Relaxed surfaces of Mg2HfZr3Li4N8 (R-3m)

Miller indices refer to the conventional cell with roughly a = 6.5 Å, c = 31.7 Å. A slab's termination, or an adsorbate's site, needn't be the most stable one. Unless it was free, the lattice is the bulk crystal's, which may come from another functional.

A (0001) slab (2 Hf, 8 Li, 4 Mg, 16 N and 6 Zr atoms), relaxed in r2SCAN:
36
Lattice="6.472 0 0 -3.236 5.6049 0 0 0 24.2988" pbc="T T F"
Li 0 0 7.502
Li 3.236 0.006 7.504
Li 1.623 2.799 7.504
Li 4.849 2.799 7.504
N 1.628 0.94 8.382
N 4.844 0.94 8.382
N 0 3.737 8.377
N 3.236 3.725 8.382
Zr 0 1.868 9.595
Hf 3.236 1.868 9.597
Zr -1.618 4.671 9.595
Zr 1.618 4.671 9.595
N 0 0 10.807
N 3.236 0.011 10.808
N 1.628 2.797 10.808
N 4.844 2.797 10.808
Mg 1.618 0.934 12.149
Mg 4.854 0.934 12.149
Mg 0 3.737 12.149
Mg 3.236 3.737 12.149
N 0 1.857 13.491
N 3.236 1.868 13.491
N -1.628 4.676 13.491
N 1.628 4.676 13.491
Hf 0 0 14.701
Zr 3.236 0 14.704
Zr -1.618 2.802 14.704
Zr 1.618 2.802 14.704
N 1.608 0.928 15.917
N 4.864 0.928 15.917
N 0 3.737 15.922
N 3.236 3.748 15.917
Li 0 1.862 16.794
Li 3.236 1.868 16.796
Li -1.623 4.674 16.794
Li 1.623 4.674 16.794
